Relaxed structures: I4/m Zr5Te4(110) on P4/mmm CoPt(001)

2 cells of Zr5Te4(110) on 8 of CoPt(001), with [001] along [110]; the film is strained by −1.1% and −2.4% in the plane and +1.8% along its normal. The learned potential PET-MAD placed the film on the substrate, for up to three pairs of terminations. DFT then relaxed up to 6 Å on each side of the interface, with the rest of the substrate held and the rest of the film rigid, and the same atoms of each slab alone.

The interface (32 Co, 32 Pt, 16 Te and 20 Zr atoms), relaxed in r2SCAN+rVV10:
100
Lattice="2.6719 2.6719 0 -10.6875 10.6875 0 0 0 40.96" pbc="T T F"
Pt -1.336 1.336 6.564
Pt 1.336 1.336 6.564
Pt -4.008 4.008 6.564
Pt -1.336 4.008 6.564
Pt -6.68 6.68 6.564
Pt -4.008 6.68 6.564
Pt -9.352 9.352 6.564
Pt -6.68 9.352 6.564
Co 0 0 8.419
Co -2.672 2.672 8.419
Co 0 2.672 8.419
Co -5.344 5.344 8.419
Co -2.672 5.344 8.419
Co -8.016 8.016 8.419
Co -5.344 8.016 8.419
Co -8.016 10.688 8.419
Pt -1.336 1.336 10.275
Pt 1.336 1.336 10.275
Pt -4.008 4.008 10.275
Pt -1.336 4.008 10.275
Pt -6.68 6.68 10.275
Pt -4.008 6.68 10.275
Pt -9.352 9.352 10.275
Pt -6.68 9.352 10.275
Co 0 0 12.13
Co -2.672 2.672 12.13
Co 0 2.672 12.13
Co -5.344 5.344 12.13
Co -2.672 5.344 12.13
Co -8.016 8.016 12.13
Co -5.344 8.016 12.13
Co -8.016 10.688 12.13
Pt -1.336 1.336 13.986
Pt 1.336 1.336 13.986
Pt -4.008 4.008 13.986
Pt -1.336 4.008 13.986
Pt -6.68 6.68 13.986
Pt -4.008 6.68 13.986
Pt -9.352 9.352 13.986
Pt -6.68 9.352 13.986
Co -0.027 2.712 15.821
Co -5.326 5.339 15.803
Co -2.654 5.33 15.846
Co -0.031 5.365 15.841
Co -8.037 8.047 15.841
Co -5.384 8.042 15.821
Co -8.002 10.669 15.845
Co -8.011 13.342 15.803
Pt 1.324 1.338 17.595
Pt -1.359 1.365 17.633
Pt -4.009 6.691 17.595
Pt -4.037 9.375 17.633
Pt -1.364 4.031 17.748
Pt -6.703 9.38 17.748
Pt -1.339 6.681 17.78
Pt -9.353 9.355 17.779
Co 0.061 2.597 19.446
Co 2.592 2.715 19.389
Co -5.387 5.425 19.39
Co -5.27 7.956 19.445
Co -2.639 2.693 19.533
Co -5.366 10.655 19.532
Co -2.878 5.544 19.645
Co -8.216 10.893 19.644
Zr 0.317 1.072 21.656
Zr -3.749 7.693 21.656
Te -0.013 3.981 21.771
Te -6.657 8.023 21.771
Te -3.566 4.93 22.426
Te -7.606 11.578 22.426
Zr -1.798 3.135 23.893
Zr -5.812 9.808 23.893
Zr 1.281 2.712 24.259
Zr -5.388 6.73 24.259
Zr -2.329 6.342 24.674
Zr -9.018 10.34 24.674
Te -0.517 4.518 26.097
Te -7.197 8.526 26.097
Zr -0.374 1.705 26.791
Te -4.153 5.486 26.825
Zr -4.382 8.384 26.791
Te -8.161 12.166 26.825
Te -1.257 2.552 29.445
Te -5.264 9.231 29.445
Zr 1.644 2.335 29.479
Zr -5.036 6.343 29.479
Te -2.238 6.226 30.235
Te -8.918 10.234 30.235
Zr -0.408 4.38 31.567
Zr -7.087 8.387 31.567
Zr -0.022 1.329 31.975
Zr -4.03 8.009 31.975
Zr -3.654 4.965 32.479
Zr -7.662 11.644 32.479
Te -1.829 3.132 33.818
Te -5.837 9.812 33.818
Zr 1.005 2.972 34.263
Zr -5.674 6.98 34.263
Te -2.825 6.804 34.6
Te -9.505 10.812 34.6

The strained slab of I4/m Zr5Te4(110) alone (16 Te and 20 Zr atoms), relaxed in r2SCAN+rVV10:
36
Lattice="2.6719 2.6719 0 -10.6875 10.6875 0 0 0 26.88" pbc="T T F"
Te 0.023 3.98 7
Te -6.656 7.987 7
Zr 0.219 1.112 7.31
Zr -3.789 7.792 7.31
Te -3.64 4.972 7.752
Te -7.648 11.652 7.752
Zr -1.849 3.18 9.134
Zr -5.857 9.86 9.134
Zr 1.244 2.76 9.597
Zr -5.436 6.768 9.597
Zr -2.361 6.365 9.992
Zr -9.041 10.373 9.992
Te -0.55 4.552 11.361
Te -7.23 8.559 11.361
Zr -0.412 1.743 12.097
Te -4.191 5.525 12.131
Zr -4.419 8.423 12.097
Te -8.199 12.204 12.131
Zr 1.606 2.373 14.784
Te -1.294 2.59 14.751
Zr -5.074 6.381 14.784
Te -5.302 9.27 14.751
Te -2.276 6.265 15.54
Te -8.955 10.273 15.54
Zr -0.445 4.418 16.873
Zr -7.125 8.426 16.873
Zr -0.06 1.368 17.28
Zr -4.067 8.047 17.28
Zr -3.692 5.003 17.784
Zr -7.7 11.683 17.784
Te -1.867 3.171 19.124
Te -5.875 9.851 19.124
Zr 0.968 3.011 19.568
Zr -5.712 7.019 19.568
Te -2.863 6.843 19.905
Te -9.543 10.851 19.905

The interface (32 Co, 32 Pt, 16 Te and 20 Zr atoms), relaxed in r2SCAN+rVV10:
100
Lattice="2.6719 2.6719 0 -10.6875 10.6875 0 0 0 43.2" pbc="T T F"
Co 0 0 7.486
Co -2.672 2.672 7.486
Co 0 2.672 7.486
Co -5.344 5.344 7.486
Co -2.672 5.344 7.486
Co -8.016 8.016 7.486
Co -5.344 8.016 7.486
Co -8.016 10.688 7.486
Pt -1.336 1.336 9.341
Pt 1.336 1.336 9.341
Pt -4.008 4.008 9.341
Pt -1.336 4.008 9.341
Pt -6.68 6.68 9.341
Pt -4.008 6.68 9.341
Pt -9.352 9.352 9.341
Pt -6.68 9.352 9.341
Co 0 0 11.197
Co -2.672 2.672 11.197
Co 0 2.672 11.197
Co -5.344 5.344 11.197
Co -2.672 5.344 11.197
Co -8.016 8.016 11.197
Co -5.344 8.016 11.197
Co -8.016 10.688 11.197
Pt -1.336 1.336 13.053
Pt 1.336 1.336 13.053
Pt -4.008 4.008 13.053
Pt -1.336 4.008 13.053
Pt -6.68 6.68 13.053
Pt -4.008 6.68 13.053
Pt -9.352 9.352 13.053
Pt -6.68 9.352 13.053
Co 0 0 14.908
Co -2.672 2.672 14.908
Co 0 2.672 14.908
Co -5.344 5.344 14.908
Co -2.672 5.344 14.908
Co -8.016 8.016 14.908
Co -5.344 8.016 14.908
Co -8.016 10.688 14.908
Pt 1.334 1.34 16.743
Pt 1.333 4.002 16.741
Pt -6.674 6.683 16.741
Pt -4.012 6.682 16.742
Pt -1.344 3.999 16.759
Pt -1.346 6.682 16.757
Pt -9.354 9.362 16.757
Pt -6.67 9.36 16.759
Co -0.026 0.043 18.63
Co -0.029 5.275 18.597
Co -2.708 5.381 18.62
Co -7.947 8.046 18.597
Co -2.715 8.042 18.63
Co -8.053 10.724 18.62
Co 0.033 2.631 18.654
Co -5.303 7.983 18.654
Pt -1.386 3.959 20.341
Pt -6.63 9.402 20.341
Pt 1.327 1.355 20.449
Pt -1.364 6.64 20.402
Pt -4.026 6.689 20.449
Pt -9.311 9.38 20.402
Pt 1.295 4.007 20.53
Pt -6.678 6.721 20.53
Zr -0.675 4.947 22.623
Zr -7.62 8.69 22.622
Te -3.705 5.172 22.896
Te -7.845 11.719 22.896
Te -0.653 2.083 23.566
Te -4.755 8.668 23.566
Zr -2.866 6.954 25.004
Zr -9.627 10.88 25.005
Zr -2.45 3.861 25.383
Zr -6.533 10.466 25.383
Zr 0.589 3.478 25.805
Zr -6.15 7.427 25.804
Te -4.271 5.645 27.215
Te -8.319 12.284 27.215
Zr -1.479 5.486 27.921
Zr -8.159 9.494 27.921
Te -1.251 2.588 27.955
Te -5.259 9.268 27.955
Zr -2.134 3.444 30.609
Te -2.362 6.333 30.575
Zr -6.142 10.124 30.609
Te -9.042 10.341 30.575
Te 0.664 3.328 31.365
Te -6.015 7.336 31.365
Zr -4.185 5.489 32.697
Zr -8.193 12.169 32.697
Zr -1.127 5.111 33.105
Zr -7.807 9.118 33.105
Zr -0.752 2.066 33.608
Zr -4.759 8.746 33.608
Te -2.934 6.914 34.948
Te -9.614 10.922 34.948
Zr -2.772 4.082 35.393
Zr -6.78 10.761 35.393
Te 0.077 3.906 35.73
Te -6.603 7.914 35.73
